Relaxed structures: amorphous SiO2/HfO2 with an oxide layer of 75% Mo and 25% Lu

Each slab has the added oxide between SiO2 below and HfO2 above. Learned potentials melted, quenched and relaxed it. DFT then relaxed only its middle, for up to 12 steps.

A slab (Hf24Lu2Mo6O117Si24), relaxed in r2SCAN:
173
Lattice="10.5 0 0 0 10.5 0 0 0 31" pbc="T T F"
O 2.996 5.014 5.397
O 5.246 6.572 5.737
O 5.366 3.873 5.798
Si 4.455 5.193 6.1
O 7.318 8.254 6.332
O 0.257 4.085 6.361
O 7.016 1.911 6.537
Si 1.819 4.564 6.464
O 10.146 8.079 6.686
Si 5.887 7.631 6.822
O 3.101 0.407 6.918
O 2.465 3.141 6.986
Si 5.922 2.995 7.058
O 1.563 6.036 7.128
O 4.772 8.794 7.075
Si 8.675 8.676 7.17
O 8.685 10.321 7.219
O 2.119 8.527 7.504
Si 8.118 1.306 7.571
Si 0.922 7.451 7.567
Si 3.167 1.871 7.666
O 9.255 2.443 7.681
Si 3.418 9.474 7.651
O 4.739 2.2 7.814
Si 10.026 3.853 7.815
O 4.248 5.209 7.758
O 6.521 4.073 8.149
O 9.201 5.213 8.215
O 6.17 6.789 8.196
O 8.483 7.932 8.596
Si 5.619 5.339 8.668
O 7.323 1.287 8.985
O 0.644 3.569 8.969
O 2.486 1.594 9.121
Si 9.276 6.598 9.114
O 0.328 7.123 9.06
O 3.622 9.763 9.254
Si 1.566 2.886 10.028
O 9.374 0.249 10.171
O 5.477 5.272 10.245
Si 2.87 0.237 10.266
Si 7.781 0.624 10.405
O 2.633 3.889 10.59
O 8.957 6.156 10.624
O 1.436 10.143 10.666
O 6.887 9.843 10.807
O 0.717 2.027 11.052
Si 0.127 0.504 11.155
O 3.698 1.004 11.375
O 5.71 7.578 11.438
O 7.671 1.756 11.531
Si 5.231 6.053 11.671
O 3.665 5.841 11.996
Si 6.788 8.684 11.969
O 8.286 8.091 12.115
Si 2.784 4.484 12.153
Si 9.162 6.742 12.152
O 10.169 0.277 12.64
O 0.17 7.002 12.632
O 3.686 3.303 12.809
O 1.355 4.665 12.808
O 6.072 5.361 12.847
Si 4.009 1.736 12.859
O 5.574 1.569 13.119
Si 7.176 1.822 13.085
O 8.609 5.67 13.244
O 6.362 9.201 13.409
O 7.551 3.299 13.562
O 3.451 8.725 13.559
Si 7.3 4.861 13.766
O 3.062 1.012 13.935
O 7.888 0.722 13.995
Mo 0.785 6.043 14.253
Mo 9.929 0.065 14.496
O 2.402 6.317 14.632
Mo 3.214 9.797 14.835
O 1.093 9.954 14.757
O 8.924 9.246 15.016
O 7.012 5.073 15.34
O 0.071 7.282 15.319
Mo 6.741 9.71 15.275
O 0.15 4.653 15.357
O 4.926 10.257 15.383
O 9.89 1.424 15.569
O 6.696 8.179 15.938
O 2.801 8.886 16.319
O 7.364 0.186 16.609
O 2.052 3.993 16.791
Si 0.402 4.562 17.006
Lu 0.912 8.221 17.088
Mo 7.426 4.861 17.177
O 9.1 5.35 17.212
O 3.821 6.026 17.305
O 7.538 3.067 17.419
Lu 9.007 1.342 17.6
O 4.815 3.323 17.647
O 10.435 3.184 17.804
Mo 3.453 4.462 17.835
O 0.811 6.029 17.768
O 6.365 6.215 17.752
O 0.008 10.056 17.757
O 2.187 4.358 19.345
O 1.766 8.262 19.251
O 7.147 1.129 19.393
O 7.223 4.577 19.361
O 1.783 1.222 19.548
O 7.086 8.319 19.546
O 4.627 1.155 19.62
O 9.772 1.29 19.619
O 4.636 4.801 19.607
O 9.82 8.109 19.569
O 4.611 8.25 19.579
Hf 5.886 2.877 19.702
O 10.041 4.735 19.835
Hf 0.547 6.511 19.835
Hf 5.92 6.571 19.759
Hf 0.591 9.997 19.763
Hf 0.627 2.922 19.899
Hf 5.885 9.959 19.968
Hf 3.215 8.195 21.011
Hf 3.19 1.196 21.063
Hf 8.404 1.216 21.134
Hf 3.292 4.671 21.138
Hf 8.464 4.675 21.078
O 2.098 6.414 21.11
Hf 8.465 8.207 21.079
O 7.27 2.93 21.248
O 7.335 6.416 21.203
O 2.1 9.898 21.231
O 2.069 2.972 21.398
O 4.633 2.975 21.439
O 7.282 9.995 21.417
O 4.615 6.467 21.525
O 9.836 9.961 21.458
O 9.821 2.902 21.556
O 9.831 6.517 21.571
O 4.595 9.937 21.554
O 3.44 1.216 23.211
O 8.691 1.216 23.2
O 3.441 4.694 23.209
O 8.692 4.693 23.201
O 3.453 8.204 23.206
O 8.704 8.204 23.196
O 0.721 1.206 23.406
O 5.969 1.206 23.405
O 0.721 4.699 23.407
O 5.97 4.699 23.405
O 0.732 8.203 23.397
O 5.98 8.204 23.394
Hf 4.853 2.953 23.697
Hf 10.104 2.952 23.69
Hf 4.865 6.452 23.688
Hf 10.117 6.451 23.683
Hf 4.864 9.954 23.689
Hf 10.117 9.953 23.681
Hf 2.195 1.204 24.797
Hf 7.448 1.205 24.789
Hf 2.196 4.699 24.796
Hf 7.448 4.699 24.789
Hf 2.202 8.201 24.79
Hf 7.454 8.202 24.782
O 1.047 2.952 25.22
O 3.49 2.955 25.178
O 6.299 2.954 25.218
O 8.741 2.954 25.169
O 1.058 6.455 25.214
O 3.499 6.452 25.16
O 6.309 6.457 25.21
O 8.749 6.451 25.152
O 1.057 9.949 25.213
O 3.498 9.955 25.162
O 6.31 9.95 25.212
O 8.749 9.956 25.151

A slab (Hf24Lu2Mo6O117Si24), relaxed in r2SCAN:
173
Lattice="10.5 0 0 0 10.5 0 0 0 31" pbc="T T F"
O 10.183 8.895 5.421
O 0.717 1.18 5.644
O 9.416 6.224 5.692
O 10.373 3.712 5.77
O 7.665 4.291 6.042
O 4.187 0.811 6.139
Si 0.645 10.102 6.116
O 5.076 3.48 6.184
Si 9.2 7.764 6.187
O 7.568 8.087 6.241
O 2.51 2.918 6.321
Si 9.216 4.729 6.346
O 2.205 9.547 6.272
Si 0.905 2.618 6.447
O 4.89 8.663 6.594
Si 3.995 2.358 6.713
Si 6.223 4.49 6.79
O 5.842 6.102 6.752
Si 3.746 9.859 6.813
Si 6.169 7.696 7.05
O 10.27 10.38 7.45
O 9.73 7.758 7.722
O 9.373 4.705 7.976
O 0.59 2.769 8.067
O 4.166 2.169 8.333
O 6.368 3.982 8.318
O 3.679 10.112 8.433
Si 9.988 9.17 8.463
O 6.127 0.39 8.615
O 6.428 7.874 8.673
Si 10.389 3.931 8.989
Si 4.596 0.791 9.096
O 0.977 9.071 9.084
O 8.571 9.499 9.14
Si 7.506 0.173 9.429
O 8.383 1.529 9.388
O 0.982 5.029 9.419
Si 6.309 4.362 9.868
O 7.058 5.762 10.072
Si 6.585 7.293 10.163
O 9.745 3.412 10.378
O 4.789 4.469 10.386
O 2.064 7.1 10.58
Si 1.333 8.558 10.619
O 4.487 1.06 10.673
Si 8.481 2.478 10.696
O 7.084 3.284 10.79
Si 1.406 5.626 10.844
O 5.148 7.448 10.905
O 6.948 10.431 10.915
O 7.677 7.965 11.14
O 2.423 4.584 11.512
O 10.471 8.355 11.502
O 2.192 9.587 11.533
Si 3.99 4.442 11.792
O 0.15 5.801 11.864
O 8.595 1.581 12.06
Si 4.627 1.481 12.24
Si 7.402 0.495 12.349
O 4.243 3.02 12.494
Si 4.903 7.214 12.496
O 4.405 5.698 12.729
Si 10.37 7.192 12.663
Si 7.66 8.111 12.76
O 6.092 1.249 12.904
O 3.867 8.301 13.04
Si 2.933 9.602 12.986
O 3.602 0.556 13.062
O 7.822 9.688 13.203
O 8.903 7.254 13.314
O 6.286 7.463 13.293
O 0.964 7.375 13.836
O 2.162 9.526 14.435
O 5.981 4.341 14.509
O 10.001 9.435 15.124
O 5.195 10.426 15.273
O 3.453 3.596 15.398
O 8.226 3.258 15.451
Mo 1.293 8.288 15.533
O 7.383 8.339 15.771
Mo 5.089 4.011 15.877
O 0.063 1.747 16.009
O 10.081 7.213 15.975
O 2.342 7.08 16.321
Mo 8.655 9.313 16.28
O 7.993 0.581 16.431
O 0.073 4.375 16.527
Mo 8.946 2.208 16.55
O 5.72 2.457 16.742
Lu 1.775 2.942 16.699
Mo 4.958 0.691 16.751
O 3.187 0.98 17.001
O 5.122 5.407 17.018
O 1.297 9.307 16.999
Mo 9.823 5.872 17.137
O 8.062 5.805 17.517
O 9.057 8.893 17.955
O 5.568 10.14 17.977
O 2.477 4.372 18.134
O 8.877 2.85 18.197
Hf 3.112 6.281 18.39
O 0.293 6.413 18.428
O 4.691 7.553 18.528
O 1.291 2.048 18.578
Lu 1.833 0.013 18.689
Hf 6.335 6.158 18.705
O 4.515 5.235 19.641
O 7.143 7.662 19.61
O 7.074 4.697 19.823
Hf 1.915 3.4 19.931
O 0.07 10.048 19.851
O 3.61 10.164 19.875
O 3.768 2.509 20.035
O 0.06 4.284 19.988
Hf 5.371 8.979 20.012
O 7.012 2.248 20.115
O 2.325 6.602 20.119
Hf 8.855 8.83 20.1
O 7.165 10.064 20.077
Hf 8.69 3.461 20.271
Hf 5.453 3.457 20.54
O 9.784 7.32 20.916
O 1.666 1.859 21.247
O 4.851 7.58 21.3
O 9.108 1.862 21.414
Hf 0.105 5.692 21.529
Hf 0.198 0.515 21.643
Hf 3.609 0.842 21.57
Hf 7.116 0.845 21.598
Hf 3.778 6.047 21.565
O 1.977 4.711 21.881
O 5.353 10.033 21.897
O 5.358 1.984 21.955
O 9.004 4.602 21.967
O 8.895 9.841 21.979
O 5.176 4.666 22.063
O 1.944 10.007 22.1
O 0.146 0.607 23.682
O 3.64 0.605 23.681
O 7.139 0.602 23.681
O 0.15 5.856 23.68
O 3.639 5.854 23.679
O 7.143 5.851 23.677
O 0.14 3.327 23.874
O 3.637 3.327 23.878
O 7.139 3.324 23.874
O 0.142 8.577 23.879
O 3.641 8.577 23.88
O 7.14 8.575 23.875
Hf 1.889 4.444 24.163
Hf 5.387 4.439 24.159
Hf 8.889 4.439 24.162
Hf 1.891 9.692 24.167
Hf 5.389 9.691 24.166
Hf 8.889 9.689 24.166
Hf 0.14 1.856 25.266
Hf 3.636 1.854 25.266
Hf 7.137 1.853 25.266
Hf 0.143 7.105 25.268
Hf 3.64 7.103 25.266
Hf 7.14 7.101 25.264
O 1.89 0.562 25.639
O 5.388 0.557 25.639
O 8.886 0.558 25.637
O 1.89 5.811 25.64
O 5.391 5.806 25.633
O 8.891 5.808 25.633
O 1.886 3.005 25.693
O 5.388 2.999 25.687
O 8.888 3 25.688
O 5.392 8.247 25.691
O 8.888 8.249 25.692
O 1.892 8.253 25.696

A slab (Hf24Lu2Mo6O117Si24), relaxed in r2SCAN:
173
Lattice="10.5 0 0 0 10.5 0 0 0 30" pbc="T T F"
O 1.71 0.561 5.01
O 2.025 3.406 5.137
O 8.828 3.955 5.448
O 2.77 6.049 5.399
O 9.518 6.581 5.389
O 4.935 7.755 5.513
O 2.35 8.626 5.517
O 10.242 9.147 5.483
Si 1.447 2 5.731
O 10.325 1.927 5.853
Si 1.227 9.735 5.853
O 7.623 1.511 5.958
Si 3.375 7.465 5.968
Si 2.111 4.739 6.113
O 7.717 8.217 6.064
Si 8.882 2.516 6.225
Si 9.522 5.212 6.232
Si 9.323 7.994 6.172
Si 6.15 8.318 6.484
O 0.576 4.932 6.612
O 5.924 9.937 6.576
Si 6.875 0.625 7.124
O 2.175 1.933 7.188
O 3.033 4.495 7.409
O 1.116 10.161 7.442
O 8.635 5.38 7.6
O 3.365 7.484 7.593
O 9.944 7.774 7.678
O 8.842 2.826 7.823
O 5.944 7.46 7.864
O 8.086 10.448 7.969
O 5.98 1.523 8.117
Si 1.67 0.915 8.34
Si 8.258 4.146 8.575
Si 4.543 7.228 8.683
O 6.67 3.954 8.798
Si 3.388 4.424 8.975
Si 10.275 8.021 9.234
O 2.788 0.315 9.336
O 0.765 1.872 9.336
Si 5.804 2.657 9.251
O 4.277 3.116 9.288
O 4.244 5.764 9.329
Si 8.489 10.287 9.513
O 9.915 9.564 9.583
O 1.295 7.832 9.814
O 2.059 4.178 9.882
O 4.585 8.315 9.858
O 8.912 4.294 10.015
O 9.347 7.081 10.189
O 8.593 1.188 10.306
O 7.369 9.374 10.265
Si 1.333 2.866 10.528
O 6.21 2.096 10.724
Si 2.672 0.397 10.965
O 2.353 1.922 11.393
Si 1.577 8.249 11.391
Si 4.391 8.719 11.404
Si 7.565 1.622 11.493
O 1.511 9.879 11.497
O 4.067 10.311 11.527
O 0.226 3.406 11.573
Si 9.238 4.044 11.566
Si 9.412 7.05 11.822
O 3.083 7.861 11.893
Si 7.22 9.204 11.88
O 8.226 2.927 12.222
O 5.776 8.538 12.224
O 9.156 5.504 12.298
O 0.411 7.538 12.265
O 7.347 0.273 12.421
O 8.335 8.136 12.395
O 4.996 5.456 13.996
O 2.376 4.759 14.809
O 3.689 0.449 15.112
O 9.533 8.27 15.082
O 3.711 7.441 15.441
Mo 4.97 6.188 15.499
O 6.521 7.144 15.719
O 6.738 4.267 15.831
O 0.256 3.229 15.901
O 7.861 1.701 16.237
Mo 1.856 4.041 16.237
O 10.294 0.05 16.413
Mo 9.906 8.733 16.642
Mo 3.73 0.868 16.727
O 2.749 2.58 16.798
Hf 9.697 1.902 16.944
O 5.236 2.105 16.862
O 4.435 5.057 16.902
Mo 6.808 3.038 16.985
O 1.006 8.052 17.015
Lu 3.115 8.213 17.35
O 2.237 10.478 17.413
O 1.621 5.263 17.51
O 8.855 7.164 17.541
Hf 7.005 7.926 17.518
O 8.238 9.599 17.472
O 4.851 10.073 17.459
O 8.594 3.471 17.755
O 5.026 7.342 17.964
O 6.311 3.851 18.683
O 10.134 1.362 18.942
Hf 4.931 5.5 18.903
Lu 8.82 5.286 18.994
O 0.242 3.958 19.136
O 6.926 6.407 19.105
O 2.954 6.622 19.129
O 6.824 1.173 19.243
O 10.341 9.333 19.218
O 3.451 1.303 19.286
O 3.233 4.21 19.311
O 6.716 9.091 19.287
O 3.302 9.251 19.332
O 0.17 6.424 19.375
Hf 8.481 10.332 19.476
Hf 1.591 10.414 19.503
Hf 5.08 10.398 19.625
Mo 1.598 5.133 19.674
O 8.532 3.706 20.603
Hf 10.243 2.578 20.689
Hf 6.795 2.657 20.656
Hf 10.281 7.869 20.749
Hf 3.456 2.679 20.758
Hf 6.814 7.656 20.78
Hf 3.351 7.819 20.793
O 5.137 3.737 20.906
O 8.529 8.952 20.947
O 5.022 6.431 20.99
O 1.553 8.922 21.005
O 1.457 1.204 21.067
O 8.666 1.172 21.147
O 1.591 3.793 21.077
O 8.607 6.46 21.146
O 5.07 8.965 21.096
O 5.103 1.209 21.222
O 1.717 6.305 21.228
O 3.331 2.296 22.843
O 6.831 2.303 22.849
O 10.325 2.3 22.837
O 3.34 7.544 22.839
O 10.33 7.545 22.834
O 6.846 7.551 22.843
O 3.336 5.017 23.039
O 6.835 5.023 23.046
O 10.335 5.017 23.035
O 3.338 10.269 23.031
O 6.836 10.273 23.038
O 10.333 10.272 23.028
Hf 1.584 0.884 23.317
Hf 5.087 0.887 23.329
Hf 8.584 0.891 23.323
Hf 1.585 6.13 23.321
Hf 5.087 6.135 23.328
Hf 8.588 6.138 23.325
Hf 3.332 3.546 24.431
Hf 10.332 3.547 24.427
Hf 6.833 3.553 24.435
Hf 3.338 8.798 24.421
Hf 6.841 8.8 24.427
Hf 10.336 8.799 24.417
O 1.577 2.25 24.792
O 5.079 2.253 24.805
O 8.584 2.257 24.801
O 1.586 7.503 24.787
O 5.091 7.503 24.798
O 8.596 7.507 24.8
O 1.587 9.944 24.842
O 8.589 9.95 24.849
O 1.583 4.694 24.855
O 5.08 4.696 24.859
O 8.585 4.701 24.856
O 5.086 9.944 24.851

A slab (Hf24Lu2Mo6O117Si24), relaxed in r2SCAN:
173
Lattice="10.5 0 0 0 10.5 0 0 0 31" pbc="T T F"
O 8.546 9.016 5.412
O 9.991 1.163 5.609
O 8.214 6.169 5.641
O 1.482 3.083 6.037
O 9.409 3.753 6.054
O 6.736 4.058 6.237
Si 7.879 7.685 6.175
Si 9.007 10.452 6.163
O 2.165 5.665 6.32
O 6.249 7.796 6.33
O 7.59 0.715 6.38
Si 10.462 2.546 6.398
Si 8.198 4.75 6.484
O 3.49 7.952 6.624
O 4.088 3.887 6.658
Si 2.477 4.132 6.805
O 5.176 10.099 6.846
Si 4.969 8.501 7.068
Si 2.273 7.023 7.219
Si 5.566 3.624 7.286
O 0.841 7.789 7.268
Si 6.334 0.602 7.398
O 9.816 9.944 7.488
O 5.664 2.043 7.598
O 8.616 7.689 7.613
O 10.492 2.224 7.98
Si 10.016 8.405 7.989
O 8.33 4.993 8.101
O 2.137 4.033 8.39
O 5.89 4.426 8.685
O 2.608 6.528 8.744
O 4.992 8.235 8.657
O 6.987 0.029 8.763
Si 7.31 4.896 9.365
Si 0.038 1.632 9.468
Si 2.273 5.167 9.542
O 10.193 8.228 9.555
O 1.051 0.394 9.692
O 9.009 1.349 9.864
O 2.73 9.069 9.902
Si 4.228 8.489 10.038
Si 7.729 0.411 10.147
O 7.196 6.294 10.225
O 0.663 2.678 10.5
O 7.875 3.846 10.477
O 3.533 4.812 10.478
O 0.963 5.209 10.527
Si 1.784 10.011 10.846
O 5.23 9.448 10.94
O 8.376 9.628 10.895
O 6.633 1.2 11.001
Si 9.682 8.668 11.023
O 4.244 7.325 11.214
Si 0.7 3.904 11.501
O 4.769 2.982 11.727
O 0.549 9.288 11.664
Si 7.629 6.703 11.766
O 9.109 7.372 11.799
O 2.774 0.212 11.927
Si 3.641 4.102 11.902
Si 8.171 3.905 12.091
Si 5.942 1.961 12.225
Si 5.155 8.339 12.163
O 9.802 3.868 12.332
O 2.098 3.75 12.386
O 6.562 7.664 12.516
O 7.691 5.346 12.637
O 7.221 2.808 12.845
O 4.218 5.081 13.127
O 5.116 0.965 13.19
Si 3.734 0.057 13.275
O 4.324 9.007 13.373
O 2.852 0.424 14.535
O 8.987 9.802 14.536
Mo 3.678 4.899 14.883
O 3.397 3.239 15.187
O 2.216 5.85 15.16
O 6.351 7.879 16.107
O 0.428 8.319 16.103
Mo 9.719 9.727 16.058
Lu 2.315 1.392 16.237
O 0.975 3.178 16.227
O 4.76 5.456 16.153
O 0.279 0.632 16.266
O 4.551 0.7 16.811
Hf 1.799 7.094 16.836
O 3.66 8.063 16.812
O 5.565 3.234 17.147
O 0.269 5.755 17.296
O 8.468 9.67 17.317
O 8.949 3.536 17.478
Mo 0.09 3.975 17.509
Mo 5.363 7.916 17.457
Mo 5.088 1.756 18.045
O 2.291 10.495 18.109
O 3.359 2.88 18.168
Hf 4.599 4.687 18.244
O 2.906 5.832 18.158
O 5.919 9.295 18.366
O 5.992 6.39 18.524
O 6.75 1.455 18.684
O 1.544 7.874 18.703
O 0.859 3.455 19.08
O 10.285 9.872 19.093
Mo 1.437 9.656 19.389
Lu 7.876 9.865 19.501
O 5.85 3.97 19.719
O 4.219 1.354 19.811
O 8.996 7.694 19.874
O 3.986 7.81 19.904
O 9.069 1.361 19.997
Hf 2.487 6.543 20.118
Hf 2.448 2.624 20.176
O 8.51 4.516 20.215
O 3.395 4.56 20.18
Hf 7.472 6.405 20.185
Hf 7.475 2.623 20.392
O 1.526 0.726 20.604
O 6.719 8.287 20.707
O 6.781 0.6 21
O 1.461 8.551 21.034
O 0.725 6.024 21.061
Hf 10.099 7.889 21.54
Hf 10.209 1.177 21.571
O 0.877 2.982 21.561
Hf 4.894 4.429 21.613
Hf 10.018 4.508 21.592
O 6.104 6.034 21.599
Hf 4.978 7.934 21.587
Hf 5.023 1.027 21.668
O 6.157 2.855 21.937
O 9.351 9.772 21.932
O 3.578 2.682 22.009
O 8.861 2.732 22.113
O 3.576 6.306 22.052
O 8.85 6.285 22.106
O 4.115 9.752 22.066
O 4.84 1.002 23.732
O 10.092 1.004 23.741
O 4.839 4.506 23.734
O 10.089 4.507 23.741
O 4.841 8.005 23.732
O 10.092 8.003 23.739
O 2.313 1.009 23.932
O 7.565 1.011 23.931
O 2.311 4.509 23.929
O 7.564 4.51 23.932
O 2.314 8.008 23.931
O 7.565 8.01 23.933
Hf 3.427 2.76 24.216
Hf 8.679 2.76 24.224
Hf 3.428 6.259 24.217
Hf 8.679 6.26 24.226
Hf 3.429 9.759 24.217
Hf 8.68 9.76 24.224
Hf 0.844 1.008 25.324
Hf 6.091 1.008 25.317
Hf 0.844 4.508 25.323
Hf 6.092 4.508 25.318
Hf 0.844 8.008 25.323
Hf 6.092 8.009 25.319
O 1.99 2.76 25.745
O 4.797 2.757 25.687
O 7.238 2.759 25.745
O 10.048 2.76 25.697
O 1.992 6.258 25.743
O 4.799 6.26 25.688
O 7.239 6.258 25.746
O 10.049 6.26 25.699
O 1.991 9.76 25.744
O 4.799 9.757 25.69
O 7.238 9.761 25.745
O 10.05 9.756 25.698

A slab (Hf24Lu2Mo6O117Si24), relaxed in r2SCAN:
173
Lattice="10.5 0 0 0 10.5 0 0 0 30" pbc="T T F"
O 1.194 2.421 5.012
O 9.444 0.815 5.371
O 3.773 2.955 5.437
O 1.853 4.984 5.394
O 1.628 7.661 5.489
O 5.391 8.342 5.646
Si 2.246 3.444 5.729
O 3.962 6.274 5.716
O 7.312 9.922 5.67
O 5.031 0.62 5.786
Si 0.433 1.247 5.833
O 1.341 10.381 5.79
O 9.752 8.802 5.96
Si 2.404 6.354 6.084
O 6.418 5.698 6.217
Si 0.856 8.887 6.228
Si 8.786 10.09 6.223
Si 4.861 2.137 6.344
Si 5.823 9.786 6.259
O 6.269 3.005 6.356
Si 5.295 6.881 6.359
Si 6.443 4.4 7.209
O 0.125 1.775 7.337
O 2.088 3.343 7.328
O 2.34 6.485 7.714
O 1.108 8.76 7.825
O 8.699 10.322 7.838
O 4.353 1.982 7.895
O 5.719 9.681 7.888
O 5.27 7.155 7.961
O 5.158 4.375 8.204
O 7.704 4.504 8.24
Si 0.986 2.712 8.317
Si 1.553 7.498 8.727
Si 5.941 8.342 8.817
Si 4.559 3.109 9.029
O 0.121 3.906 8.964
O 7.546 8.351 9.053
Si 8.187 9.847 9.277
O 1.565 1.693 9.44
O 0.396 6.606 9.397
O 3.211 3.699 9.694
Si 7.766 4.452 9.902
O 2.552 8.042 9.87
O 7.161 0.39 9.97
Si 0.121 5.137 10.023
O 5.415 2.403 10.208
O 7.952 2.884 10.24
O 5.352 8.463 10.319
O 9.425 9.69 10.275
O 9.071 5.235 10.471
Si 6.852 1.796 10.741
O 6.433 5.069 10.651
Si 1.787 1.235 10.948
O 1.318 4.801 11.113
O 2.731 10.416 11.083
Si 2.731 3.987 11.205
Si 2.33 8.838 11.243
O 0.371 0.877 11.643
O 0.778 8.783 11.701
Si 10.137 9.924 11.674
O 2.457 2.447 11.849
O 3.949 4.722 11.931
Si 5.863 8.273 11.851
Si 5.524 5.247 12.027
O 7.478 8.225 12.141
O 6.906 1.663 12.321
O 5.364 6.825 12.332
O 3.098 8.093 12.465
O 5.363 9.569 12.684
O 9.647 3.844 12.811
O 9.248 9.827 13.027
O 6.186 4.502 13.255
O 8.866 6.436 13.725
Mo 8.238 7.971 13.864
O 4.662 1.364 13.963
Lu 6.485 2.703 14.11
O 1.483 3.565 14.09
O 0.901 7.346 14.12
Si 5.421 10.422 14.054
Mo 2.375 8.147 14.206
O 0.22 1.466 14.306
Lu 2.48 1.559 14.318
Mo 10.241 3.384 14.298
O 2.043 9.894 14.354
O 6.961 0.159 14.676
Hf 9.031 0.461 14.776
O 8.522 2.454 14.869
O 6.836 7.81 14.903
O 4.713 9.595 15.234
O 9.254 8.824 15.281
O 3.284 7.247 15.435
O 10.108 4.847 15.626
O 3.126 2.842 15.924
O 5.783 3.441 16.296
O 1.996 0.738 16.631
Hf 6.055 9.034 16.636
O 9.617 0.283 16.742
O 10.465 2.753 16.843
Mo 4.215 3.549 17.064
O 1.19 7.979 17.103
O 3.633 5.223 17.334
Hf 9.889 8.713 17.309
Mo 9.884 4.519 17.408
O 8.246 5.172 17.484
O 7.771 8.174 17.529
Mo 0.682 1.167 17.616
Hf 3.002 7.172 17.582
O 4.671 8.192 17.656
O 6.435 0.052 17.833
O 0.472 5.56 18.33
O 4.116 2.611 18.582
O 0.358 10.109 18.667
O 1.263 2.134 18.989
O 6.132 5.975 18.995
O 9.357 3.59 19.07
O 6.614 2.691 19.161
O 9.683 7.856 19.189
Hf 7.437 4.473 19.351
Hf 7.14 0.711 19.535
Hf 7.521 7.588 19.491
O 3.109 6.941 19.557
O 9.023 1.232 20.105
O 8.046 9.451 20.186
O 8.54 5.948 20.295
Hf 4.944 2.863 20.541
Hf 4.658 6.186 20.52
Hf 0.016 6.282 20.451
Hf 10.469 2.559 20.579
O 3.765 4.409 20.622
Hf 10.066 9.719 20.565
O 6.11 7.679 20.949
O 5.878 1.011 20.997
O 0.677 4.448 21.009
O 0.822 0.81 21.103
O 6.278 4.361 21.053
O 0.712 8.033 21.095
O 4.829 2.682 22.692
O 10.08 2.683 22.69
O 4.828 6.184 22.69
O 10.078 6.185 22.689
O 4.828 9.682 22.689
O 10.079 9.685 22.688
O 2.107 2.676 22.886
O 7.357 2.677 22.887
O 2.107 6.174 22.886
O 7.357 6.175 22.888
O 2.107 9.676 22.886
O 7.357 9.676 22.885
Hf 0.993 0.926 23.175
Hf 6.244 0.925 23.174
Hf 0.994 4.426 23.174
Hf 6.244 4.427 23.175
Hf 0.995 7.926 23.172
Hf 6.244 7.926 23.174
Hf 3.58 2.675 24.276
Hf 8.831 2.676 24.276
Hf 3.579 6.175 24.275
Hf 8.83 6.176 24.274
Hf 3.58 9.674 24.274
Hf 8.83 9.676 24.274
O 4.875 0.927 24.646
O 10.126 0.931 24.648
O 4.875 4.43 24.647
O 10.126 4.431 24.644
O 4.875 7.93 24.647
O 10.126 7.931 24.645
O 2.435 0.925 24.7
O 7.685 0.926 24.698
O 2.434 4.425 24.7
O 7.685 4.426 24.703
O 2.434 7.924 24.698
O 7.685 7.926 24.7
